Relaxed structures from a DFT study of Ni at the coincidence interface of Rh(111) with O-terminated α-quartz SiO2(0001)

They can include metastable forms and reference structures, such as a clean host or a free molecule. Learned potentials proposed many of the starting structures, and made any amorphous part.

A periodic cell (NiO48Rh91Si20, net moment 1.7 μB), relaxed in r2SCAN with the first 25 atoms held:
160
Lattice="9.4058 2.3273 0 -6.7184 6.982 0 1.2485 0.1723 25.9086" pbc="T T T"
Si 6.759 2.801 22.11
Si -1.368 5.138 22.058
Si 3.538 5.823 22.062
Si 2.086 1.313 22.208
O 3.373 4.377 22.746
O -1.417 3.805 22.944
O 6.399 4.162 22.872
O -1.533 6.417 23.088
O -4.511 6.906 23.083
O 6.554 1.607 23.213
O 1.36 2.375 23.244
O 3.611 6.901 23.314
Rh -2.983 6.443 24.559
Rh 3.714 4.147 24.734
Rh -0.254 1.803 24.829
Rh 5.121 1.808 24.815
Rh 1.062 4.144 24.845
Rh 6.403 4.155 24.824
Rh -0.327 6.392 24.82
Rh 5.032 6.444 24.834
Rh 1.053 8.769 24.837
Rh 3.719 8.832 24.817
Rh 2.431 1.874 24.937
Rh -1.655 4.065 24.865
Rh 2.333 6.461 24.858
Rh 2.507 0.871 1.048
Rh 3.823 3.202 1.038
Rh 6.518 3.212 1.04
Rh -0.22 5.517 1.031
Rh 5.14 5.528 1.05
Rh -0.194 0.854 1.109
Rh -1.564 3.201 1.108
Rh 1.154 3.207 1.115
Rh -2.923 5.524 1.056
Rh 2.476 5.52 1.116
Rh -1.547 7.837 1.121
Rh 1.152 7.866 1.051
Rh 3.842 7.858 1.063
Rh 7.857 2.399 3.249
Rh -4.242 4.745 3.245
Rh -0.205 2.407 3.272
Rh 2.485 2.406 3.263
Rh 5.176 2.402 3.278
Rh -1.561 4.726 3.284
Rh 1.133 4.742 3.275
Rh 3.825 4.729 3.257
Rh 6.514 4.726 3.271
Rh -5.578 7.059 3.263
Rh -2.884 7.059 3.293
Rh -0.21 7.054 3.261
Rh 2.479 7.056 3.294
Rh 1.14 1.634 5.471
Rh 3.82 1.631 5.479
Rh 6.508 1.639 5.47
Rh -2.903 3.954 5.468
Rh -0.208 3.961 5.464
Rh 2.479 3.958 5.467
Rh 5.162 3.959 5.46
Rh 7.858 3.955 5.461
Rh -4.241 6.287 5.472
Rh -1.549 6.283 5.471
Rh 1.139 6.289 5.477
Rh 3.82 6.285 5.47
Rh 2.486 8.611 5.476
Rh 5.165 5.519 7.647
Rh -0.211 0.864 7.66
Rh 2.465 0.86 7.681
Rh -1.544 3.178 7.665
Rh 1.127 3.192 7.679
Rh 3.813 3.191 7.668
Rh 6.513 3.181 7.669
Rh -2.894 5.5 7.667
Rh -0.202 5.516 7.656
Rh 2.472 5.503 7.702
Rh -1.555 7.839 7.672
Rh 1.14 7.843 7.66
Rh 3.809 7.84 7.681
Rh 5.152 2.428 9.814
Rh -2.897 7.043 9.812
Rh -0.203 7.065 9.816
Rh 5.169 7.052 9.837
Rh -0.216 2.396 9.872
Rh 2.455 2.396 9.922
Rh 7.841 2.4 9.891
Rh -1.544 4.681 9.864
Rh 1.156 4.737 9.914
Rh 3.788 4.737 9.865
Rh 6.484 4.725 9.854
Rh -5.579 7.041 9.859
Rh 2.481 7.056 9.945
Rh 3.834 1.596 11.927
Ni -2.839 3.981 11.942
Rh -1.561 6.235 11.897
Rh 6.477 1.691 11.995
Rh -0.176 3.968 12.033
Rh 5.15 3.991 11.967
Rh 7.81 4.024 12.008
Rh 3.872 6.353 12.025
Rh 2.468 8.624 12.039
Rh 1.143 1.54 12.053
Rh -4.176 6.284 12.052
Rh 1.088 6.404 12.07
Rh 2.455 4.001 12.233
O 5.531 6.004 13.512
O 5.029 1.416 13.72
O 9.819 2.548 13.725
O 3.919 3.735 13.739
O 1.117 4.092 13.814
O 7.894 4.345 13.98
O 0.39 6.632 14.128
O -3.691 6.192 14.241
Rh -1.661 6.526 14.334
Si 4.374 2.561 14.749
Si 8.914 3.405 14.792
Si -3.576 4.639 14.769
Si 1.159 5.379 14.829
O 2.633 5.892 15.242
O -1.976 4.698 15.309
O 3.236 1.832 15.623
O 0.611 1.878 15.667
O 5.539 3.111 15.701
O 8.094 2.461 15.843
O 5.024 6.463 16.063
O 0.435 4.95 16.219
Si 1.921 1.581 16.543
Si 3.536 6.068 16.569
Si 6.707 2.533 16.661
Si -1.068 4.677 16.713
O -0.427 8.034 17.146
O -4.851 7.07 17.172
O -1.234 3.23 17.349
O 3.509 4.696 17.411
O 3.048 7.263 17.533
O 1.956 2.599 17.784
O -1.521 5.814 17.774
O 6.767 3.474 17.967
Si 3.776 8.501 18.283
Si -0.959 7.204 18.429
Si 2.637 3.863 18.494
Si 7.351 4.852 18.55
O 9.308 2.317 19.033
O 6.169 5.83 18.996
O 1.448 4.733 19.131
O -2.163 7.965 19.196
O 4.82 7.995 19.4
O 0.255 6.984 19.472
O 3.619 3.391 19.673
O -1.067 2.266 19.799
Si 5.7 6.868 20.138
Si 4.37 2.134 20.34
Si 9.115 3.273 20.324
Si 1.047 5.813 20.26
O 5.828 2.602 20.811
O 1.177 1.274 20.88
O -2.464 5.26 20.873
O 2.356 6.316 21.05
O 4.89 6.018 21.22
O 0.081 5.173 21.362
O 8.278 2.641 21.547
O 3.566 1.621 21.642

A periodic cell (NiO48Rh91Si20, net moment 2.2 μB), relaxed in r2SCAN with the first 25 atoms held:
160
Lattice="9.4058 2.3273 0 -6.7184 6.982 0 1.2485 0.1723 25.9086" pbc="T T T"
Si 6.759 2.801 22.11
Si -1.368 5.138 22.058
Si 3.538 5.823 22.062
Si 2.086 1.313 22.208
O 3.373 4.377 22.746
O -1.417 3.805 22.944
O 6.399 4.162 22.872
O -1.533 6.417 23.088
O -4.511 6.906 23.083
O 6.554 1.607 23.213
O 1.36 2.375 23.244
O 3.611 6.901 23.314
Rh -2.983 6.443 24.559
Rh 3.714 4.147 24.734
Rh -0.254 1.803 24.829
Rh 5.121 1.808 24.815
Rh 1.062 4.144 24.845
Rh 6.403 4.155 24.824
Rh -0.327 6.392 24.82
Rh 5.032 6.444 24.834
Rh 1.053 8.769 24.837
Rh 3.719 8.832 24.817
Rh 2.431 1.874 24.937
Rh -1.655 4.065 24.865
Rh 2.333 6.461 24.858
Rh 2.508 0.869 1.048
Rh 3.824 3.2 1.037
Rh 6.52 3.209 1.041
Rh -0.218 5.516 1.034
Rh 5.142 5.527 1.05
Rh -0.192 0.852 1.108
Rh -1.562 3.199 1.106
Rh 1.155 3.205 1.116
Rh -2.92 5.523 1.057
Rh 2.478 5.518 1.114
Rh -1.547 7.835 1.119
Rh 1.154 7.863 1.05
Rh 3.844 7.857 1.063
Rh 7.858 2.397 3.245
Rh -4.24 4.742 3.244
Rh -0.203 2.405 3.272
Rh 2.487 2.403 3.263
Rh 5.178 2.399 3.277
Rh -1.559 4.722 3.285
Rh 1.135 4.739 3.275
Rh 3.827 4.725 3.258
Rh 6.515 4.723 3.271
Rh -0.207 7.049 3.261
Rh -5.575 7.056 3.262
Rh -2.881 7.056 3.294
Rh 2.481 7.052 3.294
Rh 1.144 1.629 5.47
Rh 3.823 1.628 5.477
Rh 6.514 1.631 5.461
Rh 7.86 3.95 5.46
Rh -2.9 3.951 5.462
Rh -0.211 3.954 5.472
Rh 2.48 3.952 5.466
Rh 5.165 3.953 5.464
Rh -4.239 6.282 5.473
Rh -1.547 6.284 5.475
Rh 1.153 6.283 5.477
Rh 3.826 6.282 5.47
Rh 2.487 8.611 5.47
Rh -0.19 5.514 7.646
Rh 5.168 5.509 7.645
Rh -0.205 0.856 7.658
Rh 2.47 0.856 7.681
Rh -1.537 3.173 7.667
Rh 1.134 3.188 7.68
Rh 3.818 3.187 7.673
Rh 6.516 3.176 7.67
Rh -2.887 5.495 7.667
Rh 2.479 5.5 7.698
Rh -1.547 7.829 7.664
Rh 1.148 7.839 7.66
Rh 3.819 7.83 7.688
Rh 5.157 2.42 9.81
Rh 6.491 4.704 9.844
Rh -2.898 7.046 9.815
Rh 5.172 7.043 9.826
Rh -0.195 7.058 9.814
Rh -0.209 2.386 9.877
Rh 2.465 2.391 9.914
Rh 7.841 2.392 9.892
Rh -1.524 4.685 9.857
Rh 1.165 4.729 9.912
Rh 3.805 4.716 9.897
Rh -5.575 7.037 9.861
Rh 2.489 7.046 9.949
Rh 3.824 1.598 11.927
Rh -2.866 3.943 11.938
Rh -1.554 6.244 11.897
Rh 6.462 1.696 11.988
Rh -0.184 3.971 12.044
Ni 5.142 3.96 12.003
Rh 7.799 3.982 12.018
Rh 3.879 6.331 12.034
Rh 2.467 8.617 12.039
Rh 1.145 1.538 12.053
Rh -4.185 6.276 12.07
Rh 1.092 6.4 12.072
Rh 2.459 4.016 12.177
O 3.997 3.695 13.618
O 5.442 5.99 13.638
O 5.082 1.406 13.715
O 9.813 2.527 13.733
O 1.162 4.073 13.808
O 7.886 4.327 13.981
O 0.421 6.607 14.129
O -3.669 6.214 14.262
Rh -1.631 6.521 14.337
Si 4.399 2.572 14.705
Si 8.911 3.393 14.794
Si -3.587 4.677 14.83
Si 1.192 5.353 14.828
O -1.973 4.702 15.328
O 2.667 5.858 15.259
O 3.229 1.868 15.563
O 0.607 1.878 15.659
O 5.532 3.131 15.693
O 8.085 2.465 15.853
O 5.029 6.535 16.145
O 0.451 4.934 16.214
Si 1.936 1.599 16.514
Si 3.537 6.095 16.601
Si 6.693 2.549 16.66
Si -1.049 4.673 16.721
O -0.448 8.051 17.145
O -4.835 7.092 17.163
O -1.219 3.228 17.361
O 3.534 4.739 17.464
O 3.013 7.303 17.53
O 1.986 2.623 17.748
O -1.498 5.812 17.779
O 6.754 3.488 17.967
Si 3.775 8.528 18.272
Si -0.954 7.209 18.431
Si 2.645 3.872 18.502
Si 7.347 4.861 18.556
O 9.315 2.355 19.022
O 6.171 5.847 18.992
O 1.44 4.726 19.135
O -2.162 7.958 19.204
O 4.812 8.005 19.39
O 0.268 6.994 19.467
O 3.608 3.38 19.687
O -1.084 2.277 19.816
Si 5.695 6.881 20.134
Si 4.369 2.127 20.346
Si 9.112 3.288 20.327
Si 1.047 5.815 20.258
O 5.827 2.601 20.812
O 1.176 1.286 20.881
O -2.471 5.267 20.878
O 2.355 6.315 21.051
O 4.886 6.024 21.214
O 0.076 5.178 21.357
O 8.278 2.641 21.546
O 3.57 1.614 21.65

A periodic cell (NiO48Rh91Si20, net moment 2.5 μB), relaxed in r2SCAN with the first 25 atoms held:
160
Lattice="9.4058 2.3273 0 -6.7184 6.982 0 1.2485 0.1723 25.9086" pbc="T T T"
Si 6.759 2.801 22.11
Si -1.368 5.138 22.058
Si 3.538 5.823 22.062
Si 2.086 1.313 22.208
O 3.373 4.377 22.746
O -1.417 3.805 22.944
O 6.399 4.162 22.872
O -1.533 6.417 23.088
O -4.511 6.906 23.083
O 6.554 1.607 23.213
O 1.36 2.375 23.244
O 3.611 6.901 23.314
Rh -2.983 6.443 24.559
Rh 3.714 4.147 24.734
Rh -0.254 1.803 24.829
Rh 5.121 1.808 24.815
Rh 1.062 4.144 24.845
Rh 6.403 4.155 24.824
Rh -0.327 6.392 24.82
Rh 5.032 6.444 24.834
Rh 1.053 8.769 24.837
Rh 3.719 8.832 24.817
Rh 2.431 1.874 24.937
Rh -1.655 4.065 24.865
Rh 2.333 6.461 24.858
Rh 2.509 0.871 1.048
Rh 3.826 3.201 1.038
Rh 6.522 3.21 1.04
Rh -0.217 5.517 1.032
Rh 1.155 7.865 1.049
Rh -0.191 0.854 1.108
Rh -1.561 3.201 1.11
Rh 1.158 3.207 1.114
Rh -2.92 5.524 1.054
Rh 2.48 5.519 1.115
Rh 5.144 5.527 1.051
Rh -1.546 7.837 1.12
Rh 3.845 7.857 1.064
Rh 7.86 2.399 3.246
Rh -4.235 4.744 3.246
Rh -0.201 2.405 3.275
Rh 2.49 2.404 3.263
Rh 5.181 2.401 3.277
Rh -1.555 4.724 3.284
Rh 1.139 4.74 3.275
Rh 3.831 4.728 3.258
Rh 6.52 4.726 3.273
Rh -5.572 7.058 3.262
Rh -2.878 7.057 3.292
Rh -0.205 7.052 3.256
Rh 2.484 7.055 3.293
Rh 1.148 1.632 5.468
Rh 3.829 1.63 5.481
Rh 6.517 1.633 5.463
Rh -2.893 3.958 5.471
Rh -0.193 3.956 5.471
Rh 2.488 3.957 5.466
Rh 5.17 3.958 5.46
Rh 7.861 3.952 5.468
Rh -4.234 6.286 5.472
Rh -1.541 6.282 5.468
Rh 1.153 6.29 5.469
Rh 3.83 6.284 5.472
Rh 2.491 8.613 5.468
Rh -0.185 5.52 7.641
Rh 5.175 5.514 7.646
Rh -0.196 0.858 7.659
Rh 2.479 0.86 7.684
Rh -1.528 3.175 7.664
Rh 1.138 3.188 7.683
Rh 3.824 3.184 7.669
Rh 6.528 3.182 7.668
Rh -2.88 5.498 7.663
Rh 2.484 5.5 7.699
Rh -1.543 7.839 7.671
Rh 1.154 7.841 7.658
Rh 3.825 7.837 7.687
Rh 5.147 2.409 9.823
Rh 6.499 4.706 9.848
Rh -2.892 7.058 9.823
Rh -0.199 7.057 9.812
Rh 5.178 7.06 9.826
Rh -0.198 2.384 9.877
Rh 2.482 2.396 9.928
Rh 7.849 2.388 9.894
Rh -1.515 4.682 9.852
Rh 1.171 4.733 9.914
Rh 3.798 4.726 9.858
Rh -5.561 7.048 9.863
Rh 2.494 7.054 9.946
Rh -2.856 3.965 11.94
Rh 5.155 3.96 11.949
Rh -1.55 6.237 11.884
Rh 1.164 1.546 12.045
Ni 3.843 1.574 11.956
Rh 6.456 1.671 11.979
Rh -0.168 3.971 12.038
Rh 7.82 3.996 12.026
Rh 3.869 6.342 12.041
Rh 2.477 8.622 12.041
Rh -4.188 6.304 12.059
Rh 1.09 6.407 12.069
Rh 2.478 3.992 12.209
O 4.962 1.413 13.643
O 5.441 5.997 13.634
O 9.821 2.532 13.733
O 3.913 3.723 13.71
O 1.129 4.108 13.799
O 7.894 4.329 13.992
O 0.377 6.639 14.124
O -3.705 6.218 14.248
Rh -1.68 6.536 14.316
Si 4.365 2.543 14.715
Si 8.92 3.391 14.798
Si -3.61 4.685 14.831
Si 1.156 5.389 14.824
O -2.001 4.729 15.338
O 2.626 5.906 15.254
O 3.235 1.83 15.615
O 0.613 1.879 15.664
O 5.547 3.075 15.657
O 8.103 2.453 15.856
O 5.001 6.532 16.137
O 0.427 4.95 16.208
Si 1.923 1.579 16.54
Si 6.702 2.528 16.649
Si 3.51 6.088 16.595
Si -1.07 4.684 16.724
O -4.862 7.067 17.171
O -0.428 8.034 17.152
O -1.234 3.233 17.351
O 3.501 4.706 17.419
O 3.001 7.271 17.564
O 1.963 2.596 17.782
O -1.511 5.812 17.796
O 6.742 3.487 17.944
Si 3.761 8.507 18.29
Si -0.956 7.209 18.439
Si 2.632 3.863 18.497
Si 7.338 4.855 18.544
O 9.302 2.337 19.035
O 6.161 5.838 18.991
O 1.439 4.731 19.131
O -2.164 7.97 19.199
O 4.81 8 19.404
O 0.258 6.993 19.484
O 3.613 3.394 19.679
O -1.089 2.268 19.801
Si 5.696 6.873 20.137
Si 4.368 2.138 20.342
Si 9.109 3.286 20.328
Si 1.046 5.814 20.262
O 5.827 2.605 20.811
O 1.173 1.288 20.881
O -2.466 5.261 20.873
O 2.357 6.314 21.049
O 4.89 6.019 21.221
O 0.081 5.172 21.363
O 3.567 1.621 21.644
O 8.279 2.646 21.552

A periodic cell (NiO48Rh92Si20, net moment 2.3 μB), relaxed in r2SCAN with the first 25 atoms held:
161
Lattice="9.4058 2.3273 0 -6.7184 6.982 0 1.2485 0.1723 25.9086" pbc="T T T"
Si 6.759 2.801 22.11
Si -1.368 5.138 22.058
Si 3.538 5.823 22.062
Si 2.086 1.313 22.208
O 3.373 4.377 22.746
O -1.417 3.805 22.944
O 6.399 4.162 22.872
O -1.533 6.417 23.088
O -4.511 6.906 23.083
O 6.554 1.607 23.213
O 1.36 2.375 23.244
O 3.611 6.901 23.314
Rh -2.983 6.443 24.559
Rh 3.714 4.147 24.734
Rh -0.254 1.803 24.829
Rh 5.121 1.808 24.815
Rh 1.062 4.144 24.845
Rh 6.403 4.155 24.824
Rh -0.327 6.392 24.82
Rh 5.032 6.444 24.834
Rh 1.053 8.769 24.837
Rh 3.719 8.832 24.817
Rh 2.431 1.874 24.937
Rh -1.655 4.065 24.865
Rh 2.333 6.461 24.858
Rh 2.521 0.874 1.039
Rh 3.836 3.205 1.033
Rh 6.533 3.215 1.035
Rh -2.909 5.527 1.048
Rh -0.207 5.521 1.027
Rh 5.153 5.53 1.043
Rh 1.166 7.869 1.044
Rh -0.179 0.856 1.102
Rh -1.549 3.205 1.1
Rh 1.17 3.211 1.108
Rh 2.491 5.524 1.11
Rh -1.532 7.841 1.114
Rh 3.858 7.862 1.057
Rh 2.514 2.41 3.245
Rh 7.883 2.407 3.238
Rh -4.212 4.75 3.232
Rh -0.179 7.059 3.247
Rh -0.176 2.413 3.26
Rh 5.205 2.409 3.267
Rh -1.531 4.733 3.269
Rh 1.165 4.747 3.264
Rh 3.855 4.735 3.25
Rh 6.545 4.733 3.257
Rh -5.55 7.064 3.252
Rh -2.851 7.064 3.273
Rh 2.509 7.063 3.283
Rh 1.179 1.638 5.447
Rh 6.552 1.645 5.45
Rh -2.863 3.965 5.445
Rh -0.17 3.971 5.447
Rh 2.523 3.964 5.45
Rh 5.209 3.969 5.445
Rh 3.865 1.641 5.454
Rh 7.898 3.968 5.452
Rh -4.197 6.295 5.451
Rh -1.509 6.293 5.453
Rh 1.187 6.301 5.453
Rh 3.865 6.294 5.457
Rh 2.526 8.625 5.457
Rh -0.158 0.873 7.648
Rh 2.532 0.873 7.635
Rh 1.177 3.2 7.633
Rh 3.863 3.202 7.644
Rh -2.836 5.518 7.639
Rh -0.144 5.533 7.624
Rh 5.222 5.527 7.628
Rh 1.197 7.857 7.636
Rh -1.491 3.194 7.656
Rh 6.569 3.195 7.654
Rh 2.531 5.519 7.673
Rh -1.49 7.85 7.652
Rh 3.871 7.855 7.672
Rh -0.148 2.414 9.84
Rh 2.559 2.416 9.833
Rh 5.238 2.431 9.796
Rh -1.472 4.721 9.842
Rh 3.872 4.743 9.838
Rh 6.565 4.727 9.837
Rh -5.495 7.076 9.84
Rh -2.827 7.063 9.797
Rh -0.133 7.071 9.805
Rh 5.246 7.08 9.797
Rh 7.911 2.41 9.876
Rh 1.237 4.732 9.851
Rh 2.578 7.092 9.873
Rh 3.91 1.615 11.905
Rh 1.238 1.658 11.935
Rh -2.788 3.986 11.933
Rh -1.485 6.273 11.939
Rh 1.231 6.339 11.925
Rh 6.578 1.666 12.041
Rh -0.123 4.014 11.994
Rh 5.229 3.969 11.953
Rh 7.917 4.015 12.022
Rh 3.94 6.35 11.999
Rh 2.611 8.684 12.011
Rh -4.156 6.326 12.058
Rh 2.545 4.017 12.194
O 5.454 5.945 13.596
O 4.943 1.418 13.756
O 3.845 3.753 13.815
O 1.042 4.21 13.768
O 7.957 4.246 14.01
Ni 1.356 7.807 13.988
O 2.772 9.003 14.052
O -3.842 6.171 14.231
Rh -1.836 6.535 14.419
O 0.133 6.634 14.661
Si 4.328 2.574 14.785
Si 5.703 6.966 14.81
Si 8.873 3.293 14.899
Si 1.01 5.284 14.967
O -2.116 4.708 15.385
O 2.449 5.938 15.353
O 0.684 1.756 15.592
O 3.267 1.79 15.722
O 5.507 3.12 15.735
O 8.027 2.521 16.075
O 4.885 6.467 16.095
O 0.353 4.649 16.296
Si 1.927 1.499 16.575
Si 3.429 6.048 16.643
Si 6.578 2.533 16.786
Si -1.181 4.559 16.762
O -4.87 6.984 17.194
O -0.54 8.008 17.19
O -1.419 3.091 17.328
O 3.409 4.63 17.397
O 2.988 7.212 17.665
O 1.883 2.51 17.824
O -1.53 5.721 17.832
O 6.566 3.421 18.127
Si 3.735 8.483 18.345
Si 2.582 3.782 18.509
Si -0.995 7.131 18.469
Si 7.221 4.806 18.614
O 9.279 2.362 19.037
O 6.089 5.859 19.009
O 1.412 4.655 19.172
O -2.188 7.878 19.263
O 0.265 6.941 19.459
O 4.772 8.028 19.487
O 3.619 3.331 19.645
O 8.264 4.603 19.829
Si 5.68 6.893 20.176
Si 9.098 3.306 20.34
Si 1.052 5.782 20.267
Si 4.372 2.098 20.354
O 5.827 2.584 20.813
O 1.167 1.312 20.878
O -2.446 5.263 20.858
O 2.381 6.298 21.014
O 4.915 6.022 21.269
O 0.094 5.181 21.393
O 8.282 2.643 21.558
O 3.569 1.621 21.664

A periodic cell (NiO48Rh91Si20, net moment 2.2 μB), relaxed in r2SCAN with the first 25 atoms held:
160
Lattice="9.4058 2.3273 0 -6.7184 6.982 0 1.2485 0.1723 25.9086" pbc="T T T"
Si 6.759 2.801 22.11
Si -1.368 5.138 22.058
Si 3.538 5.823 22.062
Si 2.086 1.313 22.208
O 3.373 4.377 22.746
O -1.417 3.805 22.944
O 6.399 4.162 22.872
O -1.533 6.417 23.088
O -4.511 6.906 23.083
O 6.554 1.607 23.213
O 1.36 2.375 23.244
O 3.611 6.901 23.314
Rh -2.983 6.443 24.559
Rh 3.714 4.147 24.734
Rh -0.254 1.803 24.829
Rh 5.121 1.808 24.815
Rh 1.062 4.144 24.845
Rh 6.403 4.155 24.824
Rh -0.327 6.392 24.82
Rh 5.032 6.444 24.834
Rh 1.053 8.769 24.837
Rh 3.719 8.832 24.817
Rh 2.431 1.874 24.937
Rh -1.655 4.065 24.865
Rh 2.333 6.461 24.858
Rh 2.508 0.871 1.046
Rh 3.825 3.202 1.039
Rh 6.52 3.212 1.04
Rh -0.219 5.519 1.032
Rh 1.153 7.866 1.049
Rh -0.192 0.854 1.108
Rh -1.563 3.202 1.107
Rh 1.156 3.207 1.115
Rh -2.922 5.524 1.056
Rh 2.477 5.52 1.115
Rh 5.141 5.528 1.05
Rh -1.547 7.839 1.121
Rh 3.843 7.858 1.063
Rh 7.856 2.401 3.246
Rh -4.24 4.747 3.244
Rh -0.204 2.408 3.271
Rh 2.486 2.407 3.262
Rh 5.175 2.404 3.28
Rh -1.559 4.726 3.281
Rh 1.136 4.743 3.274
Rh 3.827 4.731 3.26
Rh 6.515 4.726 3.272
Rh -5.576 7.061 3.262
Rh -2.882 7.06 3.292
Rh -0.208 7.054 3.258
Rh 2.481 7.057 3.294
Rh 1.142 1.638 5.469
Rh 3.818 1.632 5.483
Rh 6.511 1.637 5.462
Rh -2.9 3.957 5.464
Rh -0.205 3.963 5.463
Rh 2.482 3.965 5.473
Rh 5.17 3.959 5.467
Rh 7.862 3.958 5.462
Rh -4.239 6.288 5.472
Rh -1.546 6.285 5.47
Rh 1.147 6.294 5.47
Rh 3.825 6.287 5.471
Rh 2.486 8.618 5.472
Rh -0.192 5.523 7.644
Rh 5.169 5.523 7.645
Rh -0.204 0.863 7.661
Rh 2.473 0.866 7.674
Rh -1.537 3.182 7.664
Rh 1.131 3.195 7.681
Rh 3.816 3.195 7.669
Rh 6.516 3.188 7.669
Rh -2.889 5.506 7.665
Rh 2.478 5.51 7.708
Rh -1.546 7.841 7.669
Rh 1.148 7.85 7.658
Rh 3.817 7.843 7.687
Rh 5.152 2.418 9.807
Rh 6.491 4.712 9.849
Rh -2.904 7.053 9.812
Rh -0.192 7.066 9.814
Rh 5.159 7.061 9.828
Rh -0.21 2.387 9.875
Rh 2.447 2.393 9.928
Rh 7.855 2.395 9.893
Rh -1.527 4.691 9.853
Rh 1.162 4.738 9.914
Rh 3.786 4.734 9.869
Rh -5.589 7.037 9.871
Rh 2.481 7.072 9.94
Rh 3.825 1.591 11.932
Rh -2.868 3.963 11.945
Rh -1.557 6.253 11.9
Rh 1.116 1.499 12.04
Rh 6.478 1.685 11.978
Rh -0.182 3.989 12.041
Rh 5.152 3.965 11.96
Rh 7.822 4.009 12.02
Rh 3.848 6.354 12.035
Rh -4.189 6.268 12.067
Rh 1.091 6.425 12.06
Ni 2.459 8.591 12.068
Rh 2.457 4.007 12.22
O 9.749 2.486 13.639
O 5.434 6.005 13.64
O 5.034 1.415 13.721
O 3.918 3.719 13.73
O 1.122 4.101 13.804
O 7.887 4.318 13.989
O 0.396 6.638 14.125
O -3.695 6.219 14.278
Rh -1.658 6.53 14.341
Si 4.385 2.56 14.752
Si 8.921 3.353 14.756
Si -3.604 4.681 14.842
Si 1.167 5.386 14.824
O -1.99 4.71 15.337
O 2.64 5.897 15.252
O 0.641 1.824 15.605
O 3.261 1.83 15.644
O 5.557 3.114 15.694
O 8.108 2.434 15.836
O 5.011 6.519 16.15
O 0.439 4.947 16.209
Si 1.925 1.565 16.53
Si 3.516 6.079 16.598
Si 6.721 2.528 16.654
Si -1.057 4.675 16.722
O -0.428 8.035 17.146
O -4.855 7.061 17.179
O -1.213 3.225 17.354
O 3.494 4.697 17.421
O 3.003 7.265 17.562
O 1.926 2.6 17.76
O -1.503 5.808 17.789
O 6.785 3.472 17.958
Si 3.764 8.498 18.291
Si -0.95 7.205 18.433
Si 2.617 3.849 18.489
Si 7.359 4.851 18.549
O 9.306 2.328 19.039
O 6.174 5.827 18.992
O 1.433 4.721 19.136
O -2.158 7.957 19.202
O 4.813 7.985 19.401
O 0.267 6.991 19.475
O 3.6 3.369 19.664
O -1.071 2.271 19.809
Si 5.701 6.862 20.136
Si 4.368 2.129 20.34
Si 9.114 3.28 20.33
Si 1.048 5.811 20.26
O 5.824 2.608 20.811
O 1.178 1.279 20.88
O -2.465 5.256 20.873
O 2.359 6.312 21.046
O 4.891 6.011 21.22
O 0.081 5.179 21.365
O 3.568 1.618 21.647
O 8.279 2.642 21.552
